Relaxed structures from a DFT study of an N vacancy near the interface of Al2O3 on GaN(0001)

They can include metastable forms and reference structures, such as a clean host or a free molecule. Learned potentials proposed many of the starting structures, and made any amorphous part.

A reaction's end (Al52Ga75H5N74O79, charge +2), relaxed in r2SCAN:
285
Lattice="11.4785 0 0 -0.4415 11.47 0 -0.3313 -0.3754 23.6772" pbc="T T T"
N 0.783 10.097 0.034
N 8.716 2.497 0.11
N 2.513 4.014 0.054
N 10.9 4.801 0.105
N 6.531 0.184 0.222
N 0.313 1.706 0.183
N 4.761 6.263 0.198
N 1.669 7.065 0.24
N 6.966 8.545 0.166
N 3.898 9.366 0.177
N 10.021 7.841 0.303
N 9.145 10.903 0.274
H 7.871 5.613 0.496
Ga 5.125 1.471 0.681
Ga 2.142 2.203 0.697
Ga 2.535 10.634 0.743
Ga 10.468 3.016 0.789
Ga 7.275 3.558 0.795
Ga 4.279 4.469 0.774
Ga 1.221 5.243 0.789
Ga 3.453 7.591 0.828
Ga 0.347 8.381 0.84
Ga 5.645 9.852 0.832
Ga 10.961 11.35 0.8
Ga 8.293 0.72 0.858
Ga 9.71 6.067 0.914
Ga 6.433 6.875 0.906
Ga 8.679 9.113 0.912
N 5.175 1.452 2.661
N 2.099 2.21 2.664
N 10.488 2.982 2.725
N 7.382 3.74 2.701
N 4.289 4.497 2.723
N 1.208 5.269 2.728
N 2.532 10.627 2.702
N 10.942 11.382 2.735
N 8.276 0.706 2.775
N 9.602 6.026 2.798
N 6.514 6.801 2.793
N 3.423 7.569 2.756
N 0.339 8.337 2.765
N 8.711 9.104 2.82
N 5.64 9.863 2.76
Ga 3.416 0.941 3.35
Ga 6.494 0.195 3.384
Ga 0.348 1.7 3.369
Ga 8.73 2.48 3.408
Ga 5.602 3.217 3.371
Ga 2.526 3.979 3.373
Ga 10.946 4.743 3.425
Ga 7.828 5.51 3.411
Ga 4.723 6.274 3.402
Ga 1.656 7.049 3.404
Ga 10.053 7.836 3.434
Ga 3.856 9.366 3.386
Ga 0.788 10.122 3.41
Ga 9.173 10.901 3.418
Ga 6.949 8.605 3.453
N 6.507 0.186 5.32
N 3.413 0.939 5.299
N 0.335 1.696 5.316
N 8.727 2.474 5.34
N 5.632 3.227 5.306
N 2.527 3.987 5.32
N 7.836 5.518 5.333
N 4.745 6.293 5.33
N 1.651 7.044 5.341
N 3.857 9.36 5.325
N 0.772 10.108 5.343
N 10.932 4.752 5.354
N 10.05 7.814 5.36
N 6.955 8.596 5.371
N 9.171 10.887 5.352
Ga 4.299 4.5 5.948
Ga 11.381 -0.083 6.003
Ga 8.275 0.681 5.986
Ga 5.173 1.446 5.965
Ga 2.092 2.201 5.982
Ga 10.501 2.962 5.999
Ga 7.393 3.737 5.982
Ga 1.217 5.265 6.006
Ga 9.602 6.028 5.993
Ga 6.516 6.802 5.978
Ga 3.416 7.574 5.969
Ga 0.338 8.326 6.006
Ga 8.735 9.102 6.005
Ga 5.619 9.878 5.985
Ga 2.532 10.632 5.983
N -0.088 -0.1 7.947
N 8.28 0.669 7.928
N 5.165 1.449 7.9
N 2.086 2.197 7.933
N 10.508 2.952 7.944
N 7.401 3.738 7.918
N 4.307 4.511 7.878
N 9.596 6.021 7.928
N 6.532 6.817 7.908
N 3.416 7.575 7.905
N 0.338 8.312 7.947
N 8.754 9.094 7.94
N 5.622 9.887 7.92
N 2.52 10.625 7.922
N 1.208 5.261 7.962
Ga 5.621 3.228 8.522
Ga 2.562 3.977 8.542
Ga 4.758 6.303 8.5
Ga 6.966 8.621 8.537
Ga 6.499 0.208 8.58
Ga 3.413 0.925 8.582
Ga 0.335 1.663 8.627
Ga 8.729 2.45 8.556
Ga 10.896 4.748 8.589
Ga 7.831 5.529 8.575
Ga 1.669 7.057 8.586
Ga 10.056 7.79 8.598
Ga 3.852 9.364 8.551
Ga 0.778 10.084 8.621
Ga 9.185 10.883 8.598
N 5.618 3.243 10.447
N 4.773 6.322 10.416
N 6.472 0.261 10.527
N 3.389 0.913 10.53
N 8.737 2.452 10.485
N 2.597 3.971 10.492
N 7.804 5.532 10.53
N 10.059 7.754 10.542
N 6.978 8.669 10.463
N 3.847 9.375 10.482
N 9.206 10.89 10.539
N 0.328 1.626 10.607
N 10.873 4.743 10.557
N 1.695 7.027 10.561
N 0.788 10.017 10.579
Ga 7.386 3.715 11.046
Ga 1.224 5.212 10.996
Ga 10.475 2.925 11.141
Ga 4.369 4.559 11.065
Ga 6.501 6.869 11.082
Ga 3.485 7.591 11.091
Ga 8.765 9.112 11.102
Ga 5.621 9.928 11.074
Ga 8.272 0.674 11.194
Ga 5.112 1.52 11.185
Ga 2.105 2.202 11.154
Ga 0.332 8.233 11.249
Ga 2.526 10.601 11.207
Ga 9.532 6.02 11.271
Ga -0.518 11.268 11.311
H 8.316 0.629 12.729
O 1.143 5.007 12.825
O 6.58 7.385 12.847
O 7.315 3.328 12.861
O 4.817 4.795 12.898
O 3.897 7.524 12.891
O 9.075 8.969 12.929
O 5.325 10.02 12.885
O 4.678 1.974 12.976
O 1.828 2.401 12.983
O 10.424 2.99 13.078
O 9.042 6.139 13.127
O 0.23 7.837 13.145
O -0.249 10.706 13.111
O 2.549 10.806 13.083
Al 5.62 3.317 13.729
Al 8.143 7.674 13.659
Al 0.568 3.552 13.763
Al 5.301 8.413 13.804
Al 8.751 2.885 13.864
Al 4.071 6.076 13.897
Al 0.882 6.374 13.904
Al 4.143 10.914 13.961
Al 10.577 9.189 14.07
Al 1.146 11.082 14.316
Al 2.965 2.326 14.357
O 2.468 6.188 14.736
O 8.7 1.333 14.771
O -0.239 5.248 14.82
O 4.134 3.59 14.943
Al 9.391 5.74 14.883
O 6.972 8.632 14.852
O 5.584 0.473 14.996
O 4.265 9.436 14.983
O 8.975 4.041 15.132
O 5.082 6.862 15.089
O 9.653 7.635 15.091
O 0.491 0.736 15.236
O 3.13 0.695 15.168
O 6.672 2.961 15.196
O 0.725 9.549 15.223
O 9.467 10.26 15.233
O 1.451 3.103 15.292
Al 10.207 0.515 15.379
Al 7.062 1.176 15.582
O 7.564 5.97 15.682
Al 7.972 9.659 15.923
Al 6.514 7.338 16.124
Al 7.463 4.229 16.21
Al 4.538 0.849 16.479
Al 2.505 6.536 16.461
Al 0.705 2.032 16.607
Al 4.269 3.953 16.649
Al -0.045 5.165 16.603
O 7.26 11.095 16.563
Al 4.121 9.195 16.67
O 10.387 1.555 16.806
O 0.789 6.692 16.796
O 9.811 5.844 16.927
O 2.682 8.225 16.878
Al 0.977 8.93 16.859
Al 9.608 7.633 16.983
O 7.977 8.305 17.087
O 6.168 1.458 17.207
O 5.867 4.517 17.233
O 3.814 2.363 17.261
O 3.179 5.2 17.406
O 5.369 8.086 17.371
O 10.752 8.902 17.434
O 0.183 3.677 17.496
O 4.013 10.778 17.484
O 8.511 3.826 17.709
Al 9.499 2.432 18.002
Al 7.126 0.345 18.072
O 1.544 1.44 18.157
O 1.542 9.814 18.462
Al 9.104 5.371 18.569
O 8.488 1.159 18.746
Al 3.232 2.291 18.919
Al 5.822 4.631 18.991
O 9.666 7.185 18.997
Al 5.082 7.685 19.065
Al 10.293 9.351 19.087
Al 1.549 -0.042 19.18
O 5.925 10.768 19.271
O -0.625 11.065 19.28
Al 0.311 3.487 19.352
O 2.149 3.676 19.435
Al 2.92 5.328 19.371
O 4.651 6.007 19.384
O 8.706 10.125 19.424
Al 4.105 10.653 19.374
O 10.53 2.241 19.465
O 10.664 4.948 19.482
O 7.467 5.25 19.475
O 1.637 6.63 19.454
O 3.756 8.808 19.472
O 3.4 0.598 19.613
Al 1.933 8.442 19.646
Al 9.865 0.525 19.687
O 4.819 3.309 19.656
Al -0.234 6.678 19.822
Al 7.129 9.654 19.871
O 6.518 8.051 19.968
O 0.083 8.511 20.084
O 1.578 -0.294 21.13
Al 7.594 5.155 21.219
O 6.707 2.071 21.325
O 0.505 3.629 21.322
O 3.087 5.145 21.317
O 3.982 10.624 21.341
O 9.31 0.657 21.424
Al 5.232 2.956 21.497
O 2.022 8.63 21.473
O 3.432 2.293 21.564
O 8.865 3.929 21.587
O 5.903 4.797 21.641
O 10.762 6.331 21.567
Al 3.163 0.46 21.661
O 7.245 9.717 21.654
Al 2.232 3.646 21.817
O 7.983 6.799 21.808
O 4.83 7.629 21.765
O 10.008 9.241 21.778
Al 0.467 9.583 21.761
Al 8.306 2.144 21.894
Al 10.574 4.54 21.876
Al 6.616 8.041 21.901
Al 4.511 5.89 22.011
Al 3.652 8.998 21.99
Al 8.758 10.479 22.127
Al 9.602 7.515 22.153
H -0.04 1.312 22.839
H 6.224 -0.226 22.877
H 1.344 6.729 22.897
N 3.076 0.52 23.644
N 5.251 2.887 23.662

A reaction's end (Al52Ga75H5N74O79, charge +2), relaxed in r2SCAN:
285
Lattice="11.4785 0 0 -0.4415 11.47 0 -0.3313 -0.3754 23.6772" pbc="T T T"
N 5.591 3.336 0.004
N 0.801 10.091 0.027
N 2.482 4.012 0.058
N 10.897 4.789 0.095
N 6.549 0.196 0.215
N 0.368 1.675 0.174
N 4.721 6.291 0.191
N 1.664 7.07 0.24
N 6.967 8.541 0.161
N 3.906 9.379 0.176
H 8.161 2.912 0.314
N 10.025 7.81 0.299
N 9.175 10.851 0.267
Ga 5.191 1.534 0.692
Ga 2.177 2.19 0.704
Ga 2.556 10.653 0.74
Ga 8.318 0.651 0.849
Ga 10.553 2.993 0.773
Ga 4.21 4.503 0.771
Ga 1.206 5.258 0.793
Ga 3.445 7.613 0.83
Ga 0.346 8.381 0.839
Ga 5.653 9.857 0.827
Ga 10.979 11.332 0.796
Ga 7.005 4.349 0.864
Ga 9.687 6.036 0.917
Ga 6.46 6.851 0.89
Ga 8.685 9.079 0.909
N 5.183 1.474 2.665
N 2.104 2.222 2.667
N 10.492 2.992 2.704
N 7.365 3.798 2.7
N 4.282 4.52 2.722
N 1.203 5.283 2.729
N 2.536 10.645 2.7
N 10.948 11.392 2.731
N 8.283 0.719 2.758
N 9.599 6.039 2.805
N 6.501 6.834 2.81
N 3.415 7.589 2.758
N 0.338 8.351 2.764
N 8.712 9.114 2.819
N 5.641 9.885 2.756
Ga 3.425 0.955 3.349
Ga 6.499 0.214 3.377
Ga 0.35 1.707 3.367
Ga 8.713 2.512 3.36
Ga 5.603 3.234 3.371
Ga 2.523 3.993 3.377
Ga 10.943 4.751 3.424
Ga 7.827 5.553 3.449
Ga 4.718 6.3 3.406
Ga 1.654 7.064 3.407
Ga 10.056 7.851 3.434
Ga 3.859 9.384 3.385
Ga 0.795 10.135 3.409
Ga 9.18 10.912 3.414
Ga 6.946 8.627 3.453
N 6.511 0.203 5.314
N 3.417 0.954 5.299
N 0.337 1.709 5.312
N 8.727 2.494 5.306
N 5.631 3.245 5.306
N 2.526 4.001 5.321
N 4.743 6.309 5.335
N 1.652 7.057 5.343
N 3.86 9.375 5.325
N 0.777 10.122 5.343
N 9.177 10.902 5.346
N 10.933 4.764 5.352
N 7.84 5.544 5.358
N 10.055 7.829 5.359
N 6.958 8.615 5.373
Ga 4.299 4.516 5.95
Ga 11.386 -0.068 6.003
Ga 8.28 0.702 5.97
Ga 5.176 1.462 5.963
Ga 2.095 2.215 5.982
Ga 10.498 2.973 5.989
Ga 7.397 3.751 5.973
Ga 1.218 5.277 6.008
Ga 9.61 6.045 5.999
Ga 6.512 6.824 5.984
Ga 3.417 7.59 5.972
Ga 0.342 8.341 6.006
Ga 8.739 9.118 6.002
Ga 5.622 9.896 5.982
Ga 2.537 10.647 5.984
N -0.08 -0.085 7.948
N 8.288 0.683 7.912
N 5.17 1.461 7.898
N 2.09 2.209 7.932
N 10.512 2.962 7.938
N 7.408 3.749 7.907
N 4.307 4.522 7.879
N 9.605 6.034 7.931
N 6.532 6.829 7.911
N 3.419 7.588 7.908
N 0.343 8.326 7.947
N 8.761 9.106 7.937
N 5.625 9.897 7.916
N 2.527 10.64 7.923
N 1.213 5.271 7.965
Ga 8.733 2.462 8.548
Ga 5.628 3.243 8.514
Ga 2.566 3.985 8.549
Ga 4.758 6.313 8.501
Ga 6.972 8.632 8.53
Ga 6.508 0.217 8.566
Ga 3.416 0.941 8.587
Ga 0.344 1.678 8.632
Ga 10.901 4.757 8.587
Ga 7.836 5.539 8.566
Ga 1.672 7.069 8.587
Ga 10.063 7.803 8.598
Ga 3.856 9.377 8.552
Ga 0.786 10.097 8.621
Ga 9.19 10.896 8.59
N 5.628 3.258 10.433
N 4.775 6.327 10.416
N 6.489 0.257 10.508
N 3.395 0.93 10.535
N 8.74 2.461 10.476
N 2.6 3.977 10.502
N 7.812 5.539 10.519
N 10.069 7.764 10.543
N 6.988 8.672 10.455
N 3.852 9.383 10.487
N 9.214 10.898 10.532
N 0.344 1.64 10.619
N 10.877 4.75 10.554
N 1.697 7.037 10.561
N 0.799 10.029 10.58
Ga 7.391 3.726 11.045
Ga 1.227 5.222 10.995
Ga 10.476 2.933 11.133
Ga 4.374 4.562 11.068
Ga 6.507 6.872 11.07
Ga 3.487 7.595 11.092
Ga 8.772 9.12 11.095
Ga 5.634 9.928 11.062
Ga 8.279 0.682 11.181
Ga 5.142 1.522 11.164
Ga 2.12 2.216 11.197
Ga 2.536 10.62 11.207
Ga 9.536 6.026 11.263
Ga 0.34 8.246 11.25
Ga -0.512 11.28 11.302
H 8.323 0.65 12.717
O 1.136 5.026 12.825
O 6.581 7.378 12.835
O 4.782 1.916 12.941
O 7.319 3.356 12.862
O 4.785 4.776 12.908
O 3.881 7.507 12.893
O 9.076 8.97 12.923
O 5.349 9.992 12.877
O 1.821 2.44 13.039
O 10.404 2.995 13.066
O 9.036 6.136 13.116
O -0.247 10.713 13.099
O 2.564 10.841 13.091
O 0.237 7.86 13.156
Al 8.143 7.671 13.646
Al 5.605 3.293 13.716
Al 0.513 3.592 13.771
Al 5.299 8.378 13.8
Al 8.737 2.873 13.855
Al 4.038 6.062 13.91
Al 0.864 6.383 13.911
Al 4.178 10.886 13.923
Al 10.578 9.197 14.057
Al 1.142 11.137 14.298
Al 2.834 2.383 14.504
O 8.671 1.323 14.77
O -0.273 5.231 14.789
O 2.438 6.194 14.764
Al 9.362 5.725 14.873
O 6.974 8.611 14.852
O 5.535 0.453 15.011
O 4.098 3.582 14.955
O 4.25 9.412 14.966
O 8.986 4.007 15.141
O 5.086 6.846 15.069
O 9.676 7.616 15.081
O 3.036 0.746 15.232
O 0.429 0.782 15.18
O 6.647 2.949 15.197
O 0.74 9.63 15.232
O 9.46 10.229 15.228
Al 10.159 0.484 15.37
O 1.347 3.156 15.365
Al 7.026 1.159 15.581
O 7.555 5.937 15.643
Al 7.968 9.63 15.935
Al 6.515 7.307 16.11
Al 7.47 4.202 16.215
Al 4.5 0.828 16.485
Al 2.435 6.481 16.509
Al 0.633 1.957 16.632
Al -0.109 5.016 16.574
O 7.251 11.076 16.556
Al 4.301 3.945 16.661
Al 4.087 9.149 16.652
O 10.347 1.385 16.876
O 9.777 5.807 16.911
O 0.773 6.436 16.933
O 2.601 8.204 16.871
Al 1.012 9.122 16.884
Al 9.654 7.603 16.962
O 8.002 8.259 17.076
O 6.143 1.431 17.206
O 5.892 4.51 17.245
O 3.81 2.362 17.267
O 3.23 5.189 17.423
O 5.353 8.056 17.352
O 10.81 8.872 17.424
O -0.023 3.533 17.518
O 3.983 10.742 17.465
O 8.507 3.794 17.718
Al 9.548 2.43 18.011
Al 7.131 0.342 18.068
O 1.522 1.416 18.159
O 1.581 9.859 18.488
Al 9.107 5.352 18.564
O 8.472 1.171 18.765
Al 3.249 2.298 18.929
Al 5.833 4.631 19.005
O 9.705 7.184 18.981
Al 5.088 7.671 19.056
Al 10.29 9.284 19.085
Al 1.543 -0.03 19.225
O 5.919 10.752 19.255
O -0.616 11.002 19.297
Al 0.293 3.441 19.38
O 2.126 3.668 19.395
Al 2.935 5.308 19.368
O 4.664 6 19.402
O 8.699 10.088 19.352
Al 4.097 10.642 19.354
O 10.527 2.185 19.519
O 10.667 4.922 19.488
O 7.483 5.24 19.483
O 1.679 6.619 19.483
O 3.764 8.795 19.452
Al 9.86 0.461 19.639
O 3.409 0.608 19.615
Al 1.952 8.429 19.644
O 4.815 3.311 19.66
Al -0.193 6.65 19.796
Al 7.129 9.64 19.852
O 6.527 8.034 19.955
O 0.117 8.489 20.068
O 1.59 -0.282 21.148
Al 7.602 5.135 21.23
O 0.511 3.605 21.325
O 3.092 5.118 21.312
O 3.992 10.621 21.328
O 9.317 0.581 21.372
O 6.708 2.079 21.352
Al 5.237 2.977 21.517
O 2.04 8.637 21.47
O 3.439 2.299 21.571
O 8.874 3.899 21.573
O 5.897 4.807 21.623
O 10.782 6.314 21.552
O 7.262 9.695 21.634
Al 3.189 0.463 21.669
Al 8.353 2.088 21.78
Al 2.231 3.637 21.832
O 7.995 6.782 21.805
O 4.836 7.634 21.758
O 10.026 9.208 21.751
Al 0.483 9.576 21.753
Al 10.578 4.529 21.861
Al 6.625 8.026 21.892
Al 4.501 5.898 22.002
Al 3.666 9.003 21.993
Al 9.62 7.487 22.147
Al 8.777 10.438 22.122
H 0.019 1.282 22.829
H 6.234 -0.208 22.87
H 1.339 6.733 22.897
N 3.129 0.537 23.652
N 8.578 1.931 23.668

A reaction's end (Al52Ga75H5N74O79, charge +2), relaxed in HSE06:
285
Lattice="11.4785 0 0 -0.4415 11.47 0 -0.3313 -0.3754 23.6772" pbc="T T T"
N 0.784 10.099 0.035
N 8.721 2.497 0.112
N 2.517 4.014 0.066
N 10.906 4.803 0.106
N 6.535 0.188 0.225
N 0.317 1.707 0.189
N 4.762 6.268 0.193
N 1.67 7.068 0.244
N 6.969 8.548 0.164
N 3.9 9.369 0.177
N 10.025 7.841 0.297
N 9.15 10.9 0.273
H 7.873 5.604 0.49
Ga 5.129 1.474 0.683
Ga 2.146 2.203 0.703
Ga 2.538 10.637 0.741
Ga 10.472 3.018 0.79
Ga 7.28 3.557 0.793
Ga 4.285 4.474 0.776
Ga 1.224 5.246 0.793
Ga 3.454 7.593 0.826
Ga 0.349 8.385 0.84
Ga 5.648 9.856 0.83
Ga 10.963 11.352 0.801
Ga 8.299 0.72 0.857
Ga 9.722 6.07 0.914
Ga 6.427 6.884 0.904
Ga 8.683 9.111 0.908
N 5.18 1.456 2.662
N 2.105 2.212 2.668
N 10.493 2.986 2.725
N 7.387 3.742 2.699
N 4.295 4.502 2.724
N 1.212 5.272 2.731
N 2.536 10.631 2.7
N 10.947 11.385 2.736
N 8.282 0.707 2.773
N 9.608 6.029 2.796
N 6.517 6.804 2.788
N 3.428 7.572 2.754
N 0.343 8.341 2.765
N 8.716 9.105 2.816
N 5.644 9.865 2.758
Ga 6.5 0.198 3.381
Ga 3.421 0.943 3.351
Ga 0.352 1.703 3.37
Ga 8.736 2.483 3.405
Ga 5.607 3.221 3.37
Ga 2.532 3.982 3.374
Ga 10.951 4.746 3.426
Ga 7.833 5.513 3.405
Ga 4.728 6.278 3.402
Ga 1.661 7.053 3.405
Ga 10.058 7.839 3.433
Ga 6.954 8.607 3.449
Ga 3.86 9.369 3.384
Ga 0.793 10.126 3.41
Ga 9.179 10.902 3.416
N 6.514 0.189 5.317
N 3.419 0.943 5.299
N 0.342 1.7 5.316
N 8.735 2.478 5.336
N 5.637 3.231 5.304
N 2.532 3.991 5.319
N 7.843 5.523 5.327
N 4.75 6.296 5.329
N 1.658 7.048 5.341
N 3.863 9.363 5.323
N 0.779 10.112 5.343
N 9.18 10.89 5.349
N 10.939 4.755 5.354
N 10.057 7.818 5.358
N 6.962 8.599 5.367
Ga 4.304 4.504 5.947
Ga 11.389 -0.078 6.004
Ga 8.283 0.685 5.98
Ga 5.179 1.45 5.963
Ga 2.099 2.206 5.983
Ga 10.509 2.966 5.998
Ga 7.4 3.742 5.974
Ga 1.224 5.269 6.006
Ga 9.609 6.031 5.99
Ga 6.523 6.805 5.974
Ga 3.423 7.578 5.969
Ga 0.345 8.331 6.004
Ga 8.742 9.105 6.001
Ga 5.625 9.88 5.979
Ga 2.539 10.636 5.983
N -0.077 -0.092 7.949
N 8.29 0.674 7.919
N 5.173 1.453 7.898
N 2.094 2.203 7.933
N 10.518 2.956 7.943
N 7.41 3.744 7.907
N 4.31 4.515 7.877
N 9.605 6.026 7.924
N 6.538 6.819 7.903
N 3.424 7.579 7.906
N 0.346 8.318 7.945
N 8.763 9.098 7.935
N 5.629 9.887 7.913
N 2.53 10.632 7.922
N 1.216 5.265 7.963
Ga 8.736 2.457 8.545
Ga 5.63 3.236 8.512
Ga 2.568 3.979 8.548
Ga 4.764 6.305 8.498
Ga 6.975 8.622 8.527
Ga 3.86 9.37 8.549
Ga 6.51 0.208 8.566
Ga 3.419 0.933 8.585
Ga 0.348 1.671 8.633
Ga 10.904 4.752 8.586
Ga 7.84 5.533 8.567
Ga 1.676 7.061 8.585
Ga 10.065 7.795 8.594
Ga 0.788 10.089 8.621
Ga 9.194 10.887 8.59
N 5.629 3.255 10.431
N 4.781 6.323 10.415
N 6.49 0.253 10.507
N 3.396 0.926 10.533
N 8.743 2.463 10.471
N 2.601 3.976 10.501
N 7.813 5.537 10.52
N 10.071 7.76 10.539
N 6.99 8.67 10.452
N 3.853 9.38 10.483
N 9.218 10.894 10.532
N 0.345 1.637 10.619
N 10.879 4.749 10.553
N 1.701 7.033 10.559
N 0.802 10.023 10.58
Ga 7.392 3.722 11.043
Ga 1.228 5.22 10.997
Ga 10.478 2.932 11.134
Ga 4.377 4.559 11.068
Ga 6.512 6.873 11.071
Ga 3.492 7.592 11.086
Ga 8.775 9.116 11.092
Ga 5.633 9.926 11.062
Ga 8.283 0.683 11.171
Ga 5.144 1.52 11.161
Ga 2.121 2.214 11.192
Ga 0.342 8.24 11.249
Ga 2.538 10.616 11.208
Ga 9.537 6.026 11.263
Ga -0.508 11.275 11.301
H 8.334 0.67 12.713
O 1.128 5.028 12.826
O 6.589 7.389 12.835
O 4.781 1.919 12.936
O 7.316 3.354 12.858
O 4.781 4.774 12.912
O 3.894 7.511 12.885
O 9.083 8.972 12.921
O 5.34 9.997 12.876
O 1.826 2.444 13.031
O 10.405 3 13.067
O 9.041 6.148 13.12
O -0.24 10.714 13.101
O 2.562 10.836 13.093
O 0.239 7.856 13.155
Al 8.149 7.68 13.649
Al 5.604 3.288 13.716
Al 0.519 3.59 13.768
Al 5.304 8.388 13.798
Al 8.732 2.881 13.856
Al 4.051 6.074 13.904
Al 0.866 6.383 13.915
Al 4.172 10.892 13.929
Al 10.581 9.202 14.058
Al 1.142 11.124 14.307
Al 2.841 2.373 14.492
O 8.676 1.33 14.767
O -0.268 5.237 14.797
O 2.45 6.198 14.754
O 6.979 8.622 14.848
Al 9.363 5.738 14.878
O 5.541 0.458 15.008
O 4.104 3.566 14.96
O 4.259 9.42 14.969
O 8.973 4.027 15.131
O 5.091 6.862 15.066
O 9.664 7.628 15.087
O 3.051 0.739 15.223
O 0.444 0.773 15.199
O 6.655 2.953 15.193
O 0.729 9.613 15.234
O 9.463 10.246 15.223
O 1.356 3.146 15.35
Al 10.169 0.5 15.371
Al 7.031 1.164 15.576
O 7.554 5.953 15.665
Al 7.976 9.642 15.924
Al 6.516 7.327 16.11
Al 7.468 4.213 16.211
Al 4.508 0.833 16.482
Al 2.449 6.497 16.496
O 7.259 11.084 16.549
Al 0.641 1.982 16.631
Al -0.099 5.058 16.581
Al 4.293 3.942 16.663
Al 4.091 9.161 16.653
O 10.355 1.445 16.849
O 9.782 5.821 16.911
O 0.775 6.502 16.889
O 2.613 8.215 16.869
Al 0.995 9.082 16.881
Al 9.637 7.615 16.974
O 7.993 8.284 17.077
O 6.149 1.431 17.199
O 5.884 4.505 17.245
O 3.811 2.359 17.274
O 3.22 5.196 17.419
O 5.35 8.064 17.357
O 10.786 8.889 17.435
O 0.028 3.578 17.517
O 3.983 10.75 17.469
O 8.512 3.807 17.712
Al 9.535 2.434 18.011
Al 7.134 0.341 18.06
O 1.522 1.431 18.166
O 1.553 9.851 18.485
Al 9.106 5.357 18.561
O 8.482 1.164 18.751
Al 3.224 2.298 18.926
Al 5.825 4.636 19.001
O 9.689 7.179 18.976
Al 5.079 7.685 19.06
Al 10.288 9.329 19.091
Al 1.534 -0.026 19.219
O 5.914 10.764 19.252
O -0.634 11.044 19.306
Al 0.292 3.466 19.376
O 2.126 3.679 19.407
Al 2.929 5.318 19.373
O 4.66 6.01 19.401
O 8.698 10.111 19.413
Al 4.09 10.648 19.354
O 10.523 2.215 19.509
O 10.662 4.938 19.489
O 7.476 5.244 19.478
O 1.66 6.63 19.48
O 3.75 8.803 19.46
O 3.394 0.606 19.614
Al 1.933 8.439 19.65
Al 9.847 0.507 19.686
O 4.806 3.324 19.662
Al -0.216 6.665 19.801
Al 7.118 9.661 19.872
O 6.509 8.06 19.967
O 0.091 8.503 20.079
O 1.577 -0.283 21.142
Al 7.601 5.154 21.22
O 6.706 2.094 21.332
O 0.513 3.631 21.33
O 3.098 5.127 21.316
O 3.977 10.624 21.329
O 9.291 0.644 21.425
Al 5.229 2.968 21.5
O 2.022 8.644 21.472
O 3.429 2.295 21.565
O 8.869 3.932 21.598
O 5.909 4.804 21.641
O 10.763 6.331 21.555
Al 3.169 0.461 21.662
O 7.245 9.714 21.652
Al 2.235 3.645 21.836
O 7.985 6.802 21.803
O 4.829 7.634 21.767
O 10.012 9.239 21.77
Al 0.469 9.588 21.76
Al 8.306 2.144 21.894
Al 10.577 4.545 21.874
Al 6.616 8.041 21.897
Al 4.515 5.892 22.001
Al 3.652 9.003 21.989
Al 9.608 7.513 22.145
Al 8.758 10.471 22.127
H -0.034 1.314 22.848
H 6.229 -0.221 22.883
H 1.34 6.731 22.904
N 3.081 0.523 23.647
N 5.254 2.891 23.669
